Relaxed surfaces of Bi2Ge2S5 (P-3m1)

Miller indices refer to the conventional cell with roughly a = 4.0 Å, c = 16.5 Å. A slab's termination, or an adsorbate's site, needn't be the most stable one. Unless it was free, the lattice is the bulk crystal's, which may come from another functional.

A (0001) slab (2 Bi, 2 Ge and 5 S atoms), relaxed in RPBE with the first 5 atoms held:
9
Lattice="3.9409 0 0 -1.9705 3.413 0 0 0 27.2915" pbc="T T F"
S 0 2.275 10.634
Ge 1.97 1.138 12.126
S 0 0 13.646
Ge 0 2.275 15.165
S 1.97 1.138 16.657
S 1.97 1.138 7.131
Bi 0 0 8.641
Bi 0 0 18.65
S 0 2.275 20.161

A (0001) slab with O added as an adsorbate (6 Bi, 6 Ge, 1 O and 15 S atoms), relaxed in RPBE with the first 21 atoms held:
28
Lattice="0 6.8259 0 -5.9114 3.413 0 0 0 27.2915" pbc="T T F"
S -1.97 1.138 5.881
S -3.941 4.551 5.881
S 0 4.551 5.881
Bi 0 0 7.391
Bi -1.97 3.413 7.391
Bi -3.941 6.826 7.391
S -3.941 2.275 9.384
S 0 2.275 9.384
S -1.97 5.688 9.384
Ge -1.97 1.138 10.876
Ge -3.941 4.551 10.876
Ge 0 4.551 10.876
S 0 0 12.396
S -1.97 3.413 12.396
S -3.941 6.826 12.396
Ge -3.941 2.275 13.915
Ge 0 2.275 13.915
Ge -1.97 5.688 13.915
S -1.97 1.138 15.407
S -3.941 4.551 15.407
S 0 4.551 15.407
Bi -1.984 3.42 17.365
Bi -3.955 6.831 17.368
Bi -0.093 6.877 17.511
S -0.046 2.357 18.895
S -2.064 5.687 18.896
S -3.491 2.016 19.253
O -4.88 2.821 19.397

A (0001) slab with O added as an adsorbate (6 Bi, 6 Ge, 1 O and 15 S atoms), relaxed in RPBE with the first 21 atoms held:
28
Lattice="0 6.8259 0 -5.9114 3.413 0 0 0 27.2915" pbc="T T F"
S -1.97 1.138 5.881
S -3.941 4.551 5.881
S 0 4.551 5.881
Bi 0 0 7.391
Bi -1.97 3.413 7.391
Bi -3.941 6.826 7.391
S -3.941 2.275 9.384
S 0 2.275 9.384
S -1.97 5.688 9.384
Ge -1.97 1.138 10.876
Ge -3.941 4.551 10.876
Ge 0 4.551 10.876
S 0 0 12.396
S -1.97 3.413 12.396
S -3.941 6.826 12.396
Ge -3.941 2.275 13.915
Ge 0 2.275 13.915
Ge -1.97 5.688 13.915
S -1.97 1.138 15.407
S -3.941 4.551 15.407
S 0 4.551 15.407
Bi -2.022 3.442 17.422
Bi -0.002 6.77 17.421
Bi -3.894 6.855 17.424
S -5.91 5.689 19.011
S -1.974 5.688 18.95
S -3.945 9.101 18.95
O -5.896 5.689 20.52

A (0001) slab with CO added as an adsorbate (6 Bi, 1 C, 6 Ge, 1 O and 15 S atoms), relaxed in RPBE with the first 21 atoms held:
29
Lattice="0 6.8259 0 -5.9114 3.413 0 0 0 27.2915" pbc="T T F"
S -1.97 1.138 5.881
S -3.941 4.551 5.881
S 0 4.551 5.881
Bi 0 0 7.391
Bi -1.97 3.413 7.391
Bi -3.941 6.826 7.391
S -3.941 2.275 9.384
S 0 2.275 9.384
S -1.97 5.688 9.384
Ge -1.97 1.138 10.876
Ge -3.941 4.551 10.876
Ge 0 4.551 10.876
S 0 0 12.396
S -1.97 3.413 12.396
S -3.941 6.826 12.396
Ge -3.941 2.275 13.915
Ge 0 2.275 13.915
Ge -1.97 5.688 13.915
S -1.97 1.138 15.407
S -3.941 4.551 15.407
S 0 4.551 15.407
Bi -1.971 3.412 17.396
Bi -3.942 6.825 17.397
Bi -0.001 6.825 17.402
S 0 2.276 18.913
S -1.971 5.687 18.912
S -3.941 9.1 18.912
O -0.027 5.923 22.875
C -0.309 4.864 23.186

A (0001) slab (6 Bi, 6 Ge and 15 S atoms), relaxed in RPBE with the first 21 atoms held:
27
Lattice="0 6.8259 0 -5.9114 3.413 0 0 0 27.2915" pbc="T T F"
S -1.97 1.138 5.881
S -3.941 4.551 5.881
S 0 4.551 5.881
Bi 0 0 7.391
Bi -1.97 3.413 7.391
Bi -3.941 6.826 7.391
S -3.941 2.275 9.384
S 0 2.275 9.384
S -1.97 5.688 9.384
Ge -1.97 1.138 10.876
Ge -3.941 4.551 10.876
Ge 0 4.551 10.876
S 0 0 12.396
S -1.97 3.413 12.396
S -3.941 6.826 12.396
Ge -3.941 2.275 13.915
Ge 0 2.275 13.915
Ge -1.97 5.688 13.915
S -1.97 1.138 15.407
S -3.941 4.551 15.407
S 0 4.551 15.407
Bi -1.971 3.412 17.396
Bi -3.942 6.825 17.397
Bi -0.001 6.825 17.402
S 0 2.276 18.913
S -1.971 5.687 18.912
S -3.941 9.1 18.912
